Relaxed structures from a DFT study of F at the coincidence interface of Mo(110) with N-terminated WC-type TaN(0001)

They can include metastable forms and reference structures, such as a clean host or a free molecule. Learned potentials proposed many of the starting structures, and made any amorphous part.

A periodic cell (FMo89N56Ta42), relaxed in r2SCAN with the first 43 atoms held:
188
Lattice="0 7.7175 0 -13.6428 0 0 0.6107 1.8029 22.695" pbc="T T T"
Ta -2.503 2.002 19.205
Ta -5.38 2.527 19.199
Ta -0.578 4.255 19.222
Ta -3.467 4.739 19.202
Ta -6.343 5.292 19.223
Ta -1.54 6.986 19.209
Ta -4.421 7.488 19.194
Ta -7.311 8.058 19.226
Ta 0.396 9.234 19.241
Ta -8.296 3.112 19.259
Ta -11.268 3.704 19.316
Ta -9.288 5.874 19.284
Ta -12.262 6.477 19.276
Ta -10.272 8.638 19.3
N -6.949 1.996 20.497
N -7.91 4.771 20.52
N -5.987 6.945 20.514
N -8.869 7.511 20.513
N -9.873 2.564 20.58
N -13.005 3.226 20.629
N -2.207 3.646 20.614
N -5.044 4.138 20.58
N -0.305 5.943 20.621
N -3.147 6.373 20.606
N -12.034 8.201 20.637
N -1.248 8.647 20.626
N -4.09 9.1 20.596
N -10.993 5.407 20.696
Mo -2.553 1.939 22.058
Mo -5.4 2.187 22.071
Mo -0.736 4.326 22.074
Mo -3.5 4.634 22.053
Mo -12.505 6.724 22.143
Mo -1.613 6.983 22.061
Mo -4.436 7.294 22.051
Mo 0.211 9.377 22.099
Mo -10.798 1.793 22.237
Mo -8.129 2.03 22.219
Mo -9.119 4.539 22.16
Mo -6.352 4.677 22.176
Mo -9.86 7.12 22.222
Mo -7.203 7.239 22.205
Mo -11.783 4.179 22.285
Mo -2.356 1.374 1.617
Mo -7.84 1.463 1.62
Mo -5.08 1.461 1.605
Mo -5.994 4.038 1.604
Mo -3.261 3.984 1.595
Mo -1.439 6.475 1.629
Mo -6.907 6.614 1.62
Mo -4.17 6.583 1.592
Mo -13.298 1.284 1.744
Mo -11.475 3.901 1.735
Mo -0.541 3.877 1.673
Mo -8.769 4.006 1.652
Mo -12.396 6.443 1.724
Mo -9.661 6.554 1.729
Mo -10.572 1.368 1.755
Mo -4.18 2.697 3.844
Mo -5.094 5.274 3.849
Mo -3.274 7.832 3.843
Mo -9.623 2.647 3.929
Mo -6.912 2.7 3.867
Mo -1.462 2.682 3.877
Mo -13.275 5.219 3.916
Mo -10.536 5.216 3.941
Mo -7.809 5.25 3.887
Mo -2.371 5.252 3.863
Mo -8.719 7.808 3.922
Mo -5.999 7.847 3.856
Mo -0.551 7.806 3.905
Mo -12.371 2.644 3.951
Mo -11.451 7.785 3.953
Mo -5.103 1.371 6.042
Mo -7.802 1.342 6.117
Mo -13.262 1.369 6.124
Mo -2.354 1.366 6.064
Mo -8.718 3.908 6.132
Mo -5.99 3.928 6.064
Mo -3.268 3.945 6.074
Mo -0.533 3.941 6.12
Mo -12.361 6.496 6.147
Mo -9.623 6.48 6.136
Mo -6.9 6.487 6.099
Mo -4.176 6.51 6.066
Mo -1.425 6.498 6.077
Mo -10.543 1.34 6.158
Mo -11.444 3.918 6.152
Mo -3.223 7.82 8.1
Mo -6.906 2.551 8.33
Mo -4.157 2.682 8.272
Mo -1.418 2.688 8.323
Mo -7.819 5.098 8.32
Mo -5.076 5.189 8.337
Mo -2.32 5.268 8.313
Mo -8.719 7.671 8.346
Mo -5.999 7.712 8.33
Mo -0.459 7.807 8.341
Mo -9.608 2.524 8.367
Mo -12.341 2.63 8.415
Mo -10.511 5.121 8.387
Mo -13.228 5.213 8.385
Mo -11.401 7.721 8.391
F -2.89 7.978 10.189
Mo -10.316 1.043 10.642
Mo -13.195 1.377 10.608
Mo -5.416 2.656 10.627
Mo -8.39 3.276 10.646
Mo -11.256 3.723 10.641
Mo -9.32 6.02 10.649
Mo -12.203 6.445 10.636
Mo -1.321 6.643 10.571
Mo -4.81 7.453 10.634
Mo -2.439 2.237 10.671
Mo -0.514 4.11 10.664
Mo -3.438 4.701 10.654
Mo -6.423 5.405 10.679
Mo -7.452 8.27 10.665
N -4.222 1.508 12.046
N -1.16 8.657 12.042
N -7.112 2.127 12.071
N -9.982 2.651 12.077
N -12.866 3.131 12.076
N -2.15 3.698 12.098
N -5.157 4.268 12.07
N -8.068 4.869 12.085
N -10.934 5.387 12.071
N -0.168 5.851 12.078
N -3.163 6.358 12.062
N -6.182 7.048 12.091
N -9.027 7.633 12.076
N -11.908 8.112 12.066
Ta -1.533 6.982 13.427
Ta -4.466 7.546 13.437
Ta -13.224 1.48 13.466
Ta -2.514 2.016 13.45
Ta -5.452 2.601 13.464
Ta -8.374 3.18 13.489
Ta -11.276 3.71 13.49
Ta -0.537 4.228 13.482
Ta -3.493 4.786 13.468
Ta -6.433 5.365 13.484
Ta -9.339 5.934 13.493
Ta -12.236 6.454 13.482
Ta -7.412 8.143 13.486
Ta -10.312 8.684 13.49
N -4.13 1.475 14.887
N -7.064 2.05 14.922
N -9.983 2.604 14.944
N -12.888 3.138 14.926
N -2.173 3.677 14.901
N -5.111 4.24 14.906
N -8.039 4.81 14.935
N -10.949 5.354 14.943
N -0.222 5.894 14.909
N -3.15 6.439 14.883
N -6.085 7.005 14.91
N -9.013 7.567 14.94
N -11.921 8.106 14.932
N -1.202 8.641 14.889
Ta -2.497 2.02 16.326
Ta -5.424 2.571 16.334
Ta -3.472 4.774 16.329
Ta -6.4 5.333 16.35
Ta -1.522 6.987 16.327
Ta -4.447 7.53 16.32
Ta 0.425 1.485 16.36
Ta -8.352 3.137 16.375
Ta -11.272 3.695 16.395
Ta -0.548 4.237 16.351
Ta -9.327 5.896 16.387
Ta -12.245 6.45 16.378
Ta -7.376 8.094 16.358
Ta -10.301 8.655 16.391
N -4.107 1.449 17.749
N -7.031 2.015 17.772
N -9.97 2.583 17.831
N -12.893 3.15 17.809
N -2.17 3.668 17.763
N -5.08 4.206 17.76
N -8.012 4.778 17.794
N -10.949 5.345 17.841
N -0.226 5.9 17.788
N -3.137 6.416 17.751
N -6.05 6.967 17.76
N -8.993 7.536 17.807
N -11.923 8.11 17.82
N -1.198 8.641 17.771

A periodic cell (FMo89N56Ta42), relaxed in r2SCAN with the first 43 atoms held:
188
Lattice="0 7.7175 0 -13.6428 0 0 0.6107 1.8029 22.695" pbc="T T T"
Ta -2.503 2.002 19.205
Ta -5.38 2.527 19.199
Ta -0.578 4.255 19.222
Ta -3.467 4.739 19.202
Ta -6.343 5.292 19.223
Ta -1.54 6.986 19.209
Ta -4.421 7.488 19.194
Ta -7.311 8.058 19.226
Ta 0.396 9.234 19.241
Ta -8.296 3.112 19.259
Ta -11.268 3.704 19.316
Ta -9.288 5.874 19.284
Ta -12.262 6.477 19.276
Ta -10.272 8.638 19.3
N -6.949 1.996 20.497
N -7.91 4.771 20.52
N -5.987 6.945 20.514
N -8.869 7.511 20.513
N -9.873 2.564 20.58
N -13.005 3.226 20.629
N -2.207 3.646 20.614
N -5.044 4.138 20.58
N -0.305 5.943 20.621
N -3.147 6.373 20.606
N -12.034 8.201 20.637
N -1.248 8.647 20.626
N -4.09 9.1 20.596
N -10.993 5.407 20.696
Mo -2.553 1.939 22.058
Mo -5.4 2.187 22.071
Mo -0.736 4.326 22.074
Mo -3.5 4.634 22.053
Mo -12.505 6.724 22.143
Mo -1.613 6.983 22.061
Mo -4.436 7.294 22.051
Mo 0.211 9.377 22.099
Mo -10.798 1.793 22.237
Mo -8.129 2.03 22.219
Mo -9.119 4.539 22.16
Mo -6.352 4.677 22.176
Mo -9.86 7.12 22.222
Mo -7.203 7.239 22.205
Mo -11.783 4.179 22.285
Mo -2.376 1.416 1.625
Mo -7.854 1.495 1.618
Mo -5.093 1.497 1.604
Mo -8.781 4.038 1.649
Mo -3.272 4.022 1.604
Mo -6.007 4.072 1.597
Mo -1.458 6.521 1.635
Mo -6.918 6.646 1.619
Mo -4.182 6.621 1.598
Mo -11.495 3.941 1.744
Mo -0.556 3.921 1.676
Mo -12.416 6.481 1.73
Mo -9.679 6.593 1.73
Mo -13.32 1.327 1.753
Mo -10.589 1.407 1.755
Mo -4.205 2.785 3.849
Mo -5.106 5.361 3.847
Mo -9.652 2.719 3.923
Mo -6.931 2.78 3.869
Mo -1.489 2.756 3.903
Mo -13.315 5.3 3.932
Mo -10.567 5.286 3.933
Mo -7.832 5.331 3.879
Mo -2.392 5.334 3.881
Mo -8.741 7.883 3.913
Mo -6.019 7.937 3.851
Mo -3.292 7.914 3.861
Mo -0.582 7.882 3.922
Mo -12.408 2.72 3.959
Mo -11.485 7.858 3.96
Mo -10.578 1.446 6.141
Mo -7.831 1.449 6.11
Mo -5.098 1.478 6.052
Mo -2.388 1.505 6.099
Mo -11.495 4.029 6.145
Mo -8.749 4.02 6.123
Mo -6.019 4.048 6.063
Mo -3.288 4.078 6.088
Mo -9.657 6.588 6.138
Mo -6.914 6.61 6.067
Mo -4.197 6.641 6.072
Mo -1.484 6.641 6.124
Mo -13.317 1.479 6.157
Mo -0.583 4.061 6.15
Mo -12.41 6.603 6.159
Mo -9.673 2.713 8.299
Mo -6.857 2.787 8.269
Mo -4.182 2.881 8.278
Mo -7.83 5.281 8.313
Mo -5.085 5.434 8.279
Mo -8.761 7.712 8.298
Mo -6.004 7.951 8.312
Mo -3.283 8.045 8.32
Mo -12.375 2.724 8.401
Mo -1.478 2.867 8.402
Mo -10.576 5.218 8.388
Mo -13.285 5.338 8.413
Mo -2.38 5.467 8.371
Mo -11.484 7.831 8.37
Mo -0.569 7.972 8.404
F -8.683 1.569 10.061
Mo -13.203 1.428 10.645
Mo -2.46 1.788 10.611
Mo -5.313 2.478 10.632
Mo -8.293 3.539 10.569
Mo -11.255 3.756 10.643
Mo -0.493 4.117 10.622
Mo -3.4 4.54 10.62
Mo -6.269 5.284 10.631
Mo -1.446 6.812 10.617
Mo -4.314 7.342 10.626
Mo -10.551 0.942 10.676
Mo -9.325 6.022 10.664
Mo -12.226 6.426 10.658
Mo -7.127 7.958 10.655
N -4.085 1.363 12.021
N -7 2.007 12.045
N -2.127 3.574 12.043
N -5.071 4.151 12.032
N -3.088 6.317 12.033
N -10.003 2.642 12.078
N -12.873 3.11 12.079
N -8.026 4.855 12.113
N -10.935 5.366 12.078
N -0.188 5.823 12.07
N -6.019 6.926 12.064
N -9.036 7.549 12.119
N -11.94 8.083 12.095
N -1.163 8.556 12.053
Ta -5.407 2.518 13.449
Ta -8.338 3.122 13.443
Ta -3.451 4.706 13.449
Ta -13.214 1.451 13.487
Ta -2.479 1.956 13.45
Ta -11.262 3.679 13.489
Ta -0.532 4.184 13.47
Ta -6.377 5.298 13.467
Ta -9.32 5.897 13.498
Ta -12.237 6.418 13.494
Ta -1.499 6.926 13.461
Ta -4.417 7.466 13.453
Ta -7.363 8.075 13.457
Ta -10.292 8.654 13.489
N -4.104 1.424 14.886
N -7.037 2 14.894
N -9.958 2.575 14.93
N -12.875 3.11 14.929
N -2.155 3.633 14.895
N -5.08 4.185 14.891
N -8.011 4.764 14.915
N -10.935 5.327 14.943
N -0.206 5.855 14.92
N -3.125 6.382 14.89
N -6.058 6.954 14.896
N -8.988 7.537 14.931
N -11.904 8.079 14.937
N -1.182 8.602 14.906
Ta -2.484 1.99 16.329
Ta -5.408 2.538 16.326
Ta -3.458 4.741 16.326
Ta -6.384 5.299 16.341
Ta -1.509 6.958 16.339
Ta -4.432 7.496 16.324
Ta -7.359 8.063 16.346
Ta 0.439 1.463 16.366
Ta -8.334 3.11 16.358
Ta -11.256 3.673 16.393
Ta -0.535 4.211 16.352
Ta -9.309 5.871 16.383
Ta -12.23 6.428 16.383
Ta -10.284 8.633 16.387
N -4.101 1.433 17.748
N -7.025 1.998 17.763
N -9.958 2.57 17.825
N -12.884 3.14 17.809
N -2.164 3.653 17.763
N -5.074 4.189 17.755
N -8.003 4.76 17.786
N -10.94 5.332 17.84
N -0.217 5.886 17.79
N -3.132 6.398 17.753
N -6.045 6.948 17.756
N -8.982 7.522 17.802
N -11.913 8.099 17.82
N -1.191 8.629 17.774

A periodic cell (FMo88N56Ta42), relaxed in r2SCAN with the first 43 atoms held:
187
Lattice="0 7.7175 0 -13.6428 0 0 0.6107 1.8029 22.695" pbc="T T T"
Ta -2.503 2.002 19.205
Ta -5.38 2.527 19.199
Ta -0.578 4.255 19.222
Ta -3.467 4.739 19.202
Ta -6.343 5.292 19.223
Ta -1.54 6.986 19.209
Ta -4.421 7.488 19.194
Ta -7.311 8.058 19.226
Ta 0.396 9.234 19.241
Ta -8.296 3.112 19.259
Ta -11.268 3.704 19.316
Ta -9.288 5.874 19.284
Ta -12.262 6.477 19.276
Ta -10.272 8.638 19.3
N -6.949 1.996 20.497
N -7.91 4.771 20.52
N -5.987 6.945 20.514
N -8.869 7.511 20.513
N -9.873 2.564 20.58
N -13.005 3.226 20.629
N -2.207 3.646 20.614
N -5.044 4.138 20.58
N -0.305 5.943 20.621
N -3.147 6.373 20.606
N -12.034 8.201 20.637
N -1.248 8.647 20.626
N -4.09 9.1 20.596
N -10.993 5.407 20.696
Mo -2.553 1.939 22.058
Mo -5.4 2.187 22.071
Mo -0.736 4.326 22.074
Mo -3.5 4.634 22.053
Mo -12.505 6.724 22.143
Mo -1.613 6.983 22.061
Mo -4.436 7.294 22.051
Mo 0.211 9.377 22.099
Mo -10.798 1.793 22.237
Mo -8.129 2.03 22.219
Mo -9.119 4.539 22.16
Mo -6.352 4.677 22.176
Mo -9.86 7.12 22.222
Mo -7.203 7.239 22.205
Mo -11.783 4.179 22.285
Mo -2.367 1.387 1.628
Mo -7.845 1.472 1.625
Mo -5.083 1.466 1.612
Mo -6.001 4.044 1.611
Mo -3.264 3.994 1.61
Mo -1.449 6.487 1.64
Mo -6.909 6.62 1.629
Mo -4.176 6.594 1.603
Mo -11.486 3.913 1.748
Mo -0.546 3.89 1.679
Mo -8.773 4.014 1.656
Mo -12.405 6.452 1.733
Mo -9.67 6.565 1.737
Mo -13.312 1.296 1.76
Mo -10.579 1.378 1.761
Mo -9.637 2.667 3.939
Mo -6.914 2.714 3.882
Mo -4.19 2.723 3.863
Mo -1.479 2.702 3.909
Mo -13.302 5.25 3.946
Mo -7.818 5.267 3.898
Mo -5.095 5.296 3.866
Mo -2.379 5.275 3.884
Mo -8.724 7.825 3.928
Mo -3.28 7.848 3.88
Mo -0.562 7.827 3.92
Mo -6.008 7.872 3.867
Mo -12.389 2.668 3.964
Mo -10.549 5.238 3.95
Mo -11.466 7.805 3.968
Mo -7.815 1.37 6.131
Mo -5.097 1.397 6.085
Mo -2.359 1.407 6.098
Mo -8.724 3.939 6.135
Mo -6.003 3.956 6.087
Mo -3.28 3.976 6.115
Mo -0.555 3.981 6.141
Mo -9.641 6.507 6.146
Mo -6.897 6.522 6.104
Mo -4.193 6.544 6.09
Mo -13.29 1.387 6.155
Mo -10.552 1.368 6.155
Mo -11.47 3.95 6.167
Mo -12.384 6.533 6.174
Mo -1.476 6.54 6.166
Mo -4.138 2.697 8.233
Mo -1.373 2.75 8.346
Mo -7.839 5.152 8.33
Mo -5.089 5.285 8.332
Mo -8.733 7.712 8.336
Mo -3.254 7.894 8.32
Mo -12.324 2.644 8.409
Mo -9.634 2.569 8.365
Mo -6.924 2.6 8.36
Mo -10.53 5.153 8.391
Mo -13.27 5.271 8.418
Mo -2.357 5.327 8.398
Mo -11.433 7.755 8.407
Mo -6.007 7.75 8.358
Mo -0.525 7.865 8.432
F -3.749 3.309 10.229
Mo -10.269 1.037 10.647
Mo -13.167 1.406 10.643
Mo -2.298 1.836 10.638
Mo -11.273 3.749 10.646
Mo -0.477 4.096 10.619
Mo -6.401 5.44 10.639
Mo -9.334 6.019 10.649
Mo -12.212 6.444 10.646
Mo -1.507 6.749 10.592
Mo -5.626 2.63 10.672
Mo -8.384 3.295 10.66
Mo -4.337 7.485 10.651
Mo -7.366 8.19 10.667
N -4.141 1.427 12.036
N -1.147 8.586 12.049
N -7.104 2.097 12.063
N -9.975 2.647 12.075
N -12.85 3.103 12.077
N -2.049 3.577 12.08
N -5.256 4.245 12.098
N -8.076 4.87 12.085
N -10.938 5.379 12.074
N -0.197 5.832 12.052
N -3.126 6.463 12.067
N -6.113 7.032 12.063
N -9.012 7.619 12.076
N -11.889 8.105 12.073
Ta -3.474 4.755 13.322
Ta -2.483 2.007 13.436
Ta -1.52 6.957 13.444
Ta -4.442 7.53 13.442
Ta -13.196 1.459 13.477
Ta -5.438 2.592 13.453
Ta -8.371 3.169 13.491
Ta -11.268 3.698 13.492
Ta -0.537 4.196 13.458
Ta -6.424 5.351 13.469
Ta -9.335 5.923 13.493
Ta -12.24 6.439 13.482
Ta -7.388 8.12 13.479
Ta -10.295 8.672 13.492
N -4.118 1.466 14.886
N -7.052 2.038 14.918
N -9.975 2.593 14.945
N -12.879 3.123 14.928
N -2.169 3.666 14.869
N -5.096 4.229 14.88
N -8.033 4.799 14.933
N -10.945 5.345 14.943
N -0.212 5.875 14.913
N -3.14 6.41 14.864
N -6.074 6.994 14.908
N -9.001 7.558 14.938
N -11.908 8.091 14.936
N -1.187 8.626 14.897
Ta -2.492 2.012 16.317
Ta -5.414 2.564 16.324
Ta -0.545 4.227 16.342
Ta -3.465 4.764 16.292
Ta -6.39 5.324 16.341
Ta -1.518 6.975 16.326
Ta -4.438 7.519 16.316
Ta 0.43 1.475 16.362
Ta -8.344 3.13 16.374
Ta -11.267 3.686 16.396
Ta -9.319 5.888 16.387
Ta -12.24 6.44 16.379
Ta -7.366 8.086 16.355
Ta -10.293 8.647 16.392
N -4.103 1.444 17.748
N -3.136 6.404 17.746
N -7.027 2.011 17.771
N -9.965 2.579 17.832
N -12.891 3.147 17.809
N -2.171 3.665 17.757
N -5.073 4.203 17.752
N -8.007 4.774 17.793
N -10.946 5.34 17.842
N -0.223 5.893 17.789
N -6.047 6.961 17.759
N -8.988 7.532 17.807
N -11.919 8.105 17.822
N -1.196 8.637 17.772

A slab (FMo89N56Ta42), relaxed in r2SCAN with the first 43 atoms held:
188
Lattice="0 7.7175 0 -13.6428 0 0 0 0 34.03" pbc="T T F"
Ta -7.311 0.34 13.397
Ta -13.247 1.516 13.412
Ta -2.503 2.002 13.376
Ta -5.38 2.527 13.371
Ta -8.296 3.112 13.43
Ta -0.578 4.255 13.393
Ta -3.467 4.739 13.373
Ta -6.343 5.292 13.394
Ta -12.262 6.477 13.447
Ta -1.54 6.986 13.381
Ta -4.421 7.488 13.366
Ta -10.272 0.92 13.471
Ta -11.268 3.704 13.487
Ta -9.288 5.874 13.455
N -6.949 1.996 14.668
N -7.91 4.771 14.691
N -5.987 6.945 14.685
N -8.869 7.511 14.684
N -12.034 0.483 14.808
N -1.248 0.929 14.797
N -4.09 1.382 14.767
N -9.873 2.564 14.752
N -13.005 3.226 14.801
N -2.207 3.646 14.785
N -5.044 4.138 14.751
N -0.305 5.943 14.792
N -3.147 6.373 14.777
N -10.993 5.407 14.867
Mo -2.553 1.939 16.229
Mo -5.4 2.187 16.242
Mo -0.736 4.326 16.245
Mo -3.5 4.634 16.224
Mo -1.613 6.983 16.233
Mo -4.436 7.294 16.222
Mo -13.432 1.659 16.27
Mo -9.119 4.539 16.331
Mo -6.352 4.677 16.347
Mo -12.505 6.724 16.314
Mo -10.798 1.793 16.408
Mo -8.129 2.03 16.39
Mo -9.86 7.12 16.394
Mo -7.203 7.239 16.376
Mo -11.783 4.179 16.456
F -1.415 6.997 3.741
Ta -1.436 7.058 5.604
N -1.095 1.064 6.332
N -0.136 5.947 6.425
N -3.087 6.521 6.381
N -3.95 1.539 6.515
N -2.077 3.771 6.508
N -4.922 4.272 6.548
N -11.963 0.372 6.564
N -6.931 2.051 6.555
N -9.918 2.597 6.594
N -12.919 3.164 6.601
N -7.927 4.804 6.575
N -10.914 5.371 6.597
N -5.927 7.05 6.562
N -8.95 7.569 6.585
Ta -2.371 2.064 7.474
Ta -3.383 4.898 7.519
Ta -7.351 0.354 7.581
Ta -10.319 0.898 7.608
Ta -13.19 1.486 7.605
Ta -5.375 2.59 7.557
Ta -8.324 3.106 7.592
Ta -11.257 3.662 7.627
Ta -0.469 4.367 7.591
Ta -6.352 5.336 7.574
Ta -9.3 5.862 7.604
Ta -4.371 7.558 7.586
Ta -12.205 6.41 7.662
N -1.144 1.036 9.109
N -4.149 1.45 9.108
N -7.065 2 9.141
N -2.151 3.699 9.09
N -5.137 4.203 9.133
N -3.245 6.4 9.116
N -6.104 6.958 9.141
N -11.876 0.363 9.175
N -9.961 2.561 9.183
N -12.827 3.129 9.188
N -8.035 4.757 9.16
N -10.91 5.321 9.194
N -0.095 5.824 9.172
N -8.996 7.516 9.174
Ta -1.505 6.987 10.376
Ta -7.368 0.348 10.533
Ta -13.206 1.482 10.538
Ta -2.476 2.021 10.474
Ta -5.418 2.552 10.505
Ta -0.52 4.234 10.527
Ta -3.473 4.767 10.484
Ta -6.398 5.305 10.525
Ta -4.447 7.51 10.496
Ta -10.278 0.913 10.576
Ta -8.338 3.107 10.552
Ta -11.245 3.671 10.59
Ta -9.307 5.869 10.57
Ta -12.22 6.427 10.571
N -1.197 0.915 11.934
N -4.099 1.443 11.933
N -2.166 3.664 11.945
N -5.075 4.196 11.943
N -3.127 6.41 11.919
N -6.047 6.953 11.949
N -11.912 0.387 12.017
N -7.023 2.002 11.958
N -9.955 2.568 12.024
N -12.883 3.147 12.002
N -8.004 4.762 11.983
N -10.936 5.335 12.038
N -0.223 5.901 11.964
N -8.981 7.523 11.997
Mo -0.845 0.587 18.501
Mo -6.304 0.713 18.494
Mo -3.574 0.689 18.474
Mo -1.765 3.2 18.495
Mo -7.239 3.284 18.494
Mo -4.482 3.281 18.48
Mo -13.589 5.704 18.544
Mo -8.164 5.829 18.526
Mo -2.664 5.806 18.478
Mo -5.399 5.856 18.477
Mo -11.802 0.552 18.596
Mo -9.06 0.662 18.605
Mo -12.705 3.114 18.62
Mo -9.973 3.196 18.625
Mo -10.877 5.73 18.612
Mo -5.414 1.984 20.74
Mo -2.686 1.956 20.735
Mo -3.599 4.543 20.728
Mo -4.499 7.123 20.733
Mo -1.784 7.089 20.745
Mo -13.615 1.926 20.777
Mo -10.867 1.921 20.818
Mo -8.126 1.943 20.788
Mo -11.795 4.489 20.81
Mo -9.033 4.503 20.796
Mo -6.316 4.549 20.76
Mo -0.879 4.513 20.762
Mo -12.699 7.066 20.787
Mo -9.952 7.065 20.802
Mo -7.214 7.103 20.769
Mo -11.79 0.646 23.009
Mo -9.042 0.66 23.004
Mo -6.319 0.659 22.98
Mo -3.602 0.65 22.955
Mo -0.878 0.65 22.986
Mo -12.699 3.22 23.009
Mo -9.963 3.227 23.009
Mo -7.218 3.246 23.009
Mo -4.505 3.222 22.973
Mo -1.796 3.225 22.983
Mo -13.616 5.795 23
Mo -10.865 5.796 23.018
Mo -8.136 5.811 23.014
Mo -5.424 5.79 22.981
Mo -2.692 5.797 22.965
Mo -13.608 1.943 25.246
Mo -8.144 1.928 25.179
Mo -5.433 1.957 25.214
Mo -2.689 1.959 25.2
Mo -11.785 4.508 25.25
Mo -3.621 4.544 25.223
Mo -0.875 4.519 25.235
Mo -9.962 7.065 25.23
Mo -7.196 7.072 25.233
Mo -4.492 7.096 25.156
Mo -1.793 7.109 25.241
Mo -10.862 1.914 25.264
Mo -9.024 4.484 25.253
Mo -6.314 4.513 25.267
Mo -12.698 7.082 25.251
Mo -3.681 0.716 27.342
Mo -9.951 3.158 27.327
Mo -1.808 3.241 27.341
Mo -4.408 3.296 27.315
Mo -8.243 5.709 27.335
Mo -2.714 5.863 27.313
Mo -11.781 0.621 27.365
Mo -8.973 0.57 27.358
Mo -0.886 0.685 27.356
Mo -12.669 3.242 27.362
Mo -10.858 5.781 27.354
Mo 0 5.786 27.358
Mo -6.748 1.781 27.52
Mo -5.875 7.177 27.525
